Relaxed structures: Ag3VTe4

In Ag3VTe4, every Ag atom was replaced by Li, Cu or Au. Each began in the structure of Ag3VTe4, and the atoms and the lattice relaxed within its symmetry.

Ag3VTe4 (P-43m), relaxed in r2SCAN (our DFT code):
{"group": "P-43m", "cell": {"a": 6.409}, "sites": [["Ag", "3c", 0, 0.5, 0.5], ["Te", "4e", 0.2647, 0.2647, 0.2647], ["V", "1b", 0.5, 0.5, 0.5]]}

Ag3VTe4 (P-43m), relaxed in LDA (VASP):
{"group": "P-43m", "cell": {"a": 6.169}, "sites": [["Ag", "3c", 0, 0.5, 0.5], ["Te", "4e", 0.2556, 0.2556, 0.2556], ["V", "1b", 0.5, 0.5, 0.5]]}

Ag3VTe4 (P-43m), relaxed in TM (VASP):
{"group": "P-43m", "cell": {"a": 6.252}, "sites": [["Ag", "3c", 0, 0.5, 0.5], ["Te", "4e", 0.2565, 0.2565, 0.2565], ["V", "1b", 0.5, 0.5, 0.5]]}

Li3VTe4 (P-43m), relaxed in r2SCAN (our DFT code):
{"group": "P-43m", "cell": {"a": 6.582}, "sites": [["Li", "3c", 0, 0.5, 0.5], ["Te", "4e", 0.2795, 0.2795, 0.2795], ["V", "1b", 0.5, 0.5, 0.5]]}

Cu3VTe4 (P-43m), relaxed in r2SCAN (our DFT code):
{"group": "P-43m", "cell": {"a": 5.905}, "sites": [["Cu", "3c", 0, 0.5, 0.5], ["Te", "4e", 0.2496, 0.2496, 0.2496], ["V", "1b", 0.5, 0.5, 0.5]]}

Cu3VTe4 (P-43m), relaxed in TM (VASP):
{"group": "P-43m", "cell": {"a": 5.791}, "sites": [["Cu", "3c", 0, 0.5, 0.5], ["Te", "4e", 0.2432, 0.2432, 0.2432], ["V", "1b", 0.5, 0.5, 0.5]]}

Au3VTe4 (P-43m), relaxed in PBEsol (our DFT code):
{"group": "P-43m", "cell": {"a": 6.164}, "sites": [["Au", "3c", 0, 0.5, 0.5], ["Te", "4e", 0.252, 0.252, 0.252], ["V", "1b", 0.5, 0.5, 0.5]]}

Au3VTe4 (P-43m), relaxed in LDA (VASP):
{"group": "P-43m", "cell": {"a": 6.091}, "sites": [["Au", "3c", 0, 0.5, 0.5], ["Te", "4e", 0.2491, 0.2491, 0.2491], ["V", "1b", 0.5, 0.5, 0.5]]}

Au3VTe4 (P-43m), relaxed in TM (VASP):
{"group": "P-43m", "cell": {"a": 6.132}, "sites": [["Au", "3c", 0, 0.5, 0.5], ["Te", "4e", 0.2486, 0.2486, 0.2486], ["V", "1b", 0.5, 0.5, 0.5]]}

Au3VTe4 (P-43m), held on the lattice of Ag3VTe4, relaxed in r2SCAN (our DFT code):
{"group": "P-43m", "cell": {"a": 6.408}, "sites": [["Au", "3c", 0, 0.5, 0.5], ["Te", "4e", 0.2633, 0.2633, 0.2633], ["V", "1b", 0.5, 0.5, 0.5]]}

Au3VTe4 (P-43m), held on the lattice of Ag3VTe4, relaxed in PBEsol (our DFT code):
{"group": "P-43m", "cell": {"a": 6.273}, "sites": [["Au", "3c", 0, 0.5, 0.5], ["Te", "4e", 0.2579, 0.2579, 0.2579], ["V", "1b", 0.5, 0.5, 0.5]]}

Au3VTe4 (P-43m), held on the lattice of Ag3VTe4, relaxed in TM (VASP):
{"group": "P-43m", "cell": {"a": 6.252}, "sites": [["Au", "3c", 0, 0.5, 0.5], ["Te", "4e", 0.2552, 0.2552, 0.2552], ["V", "1b", 0.5, 0.5, 0.5]]}
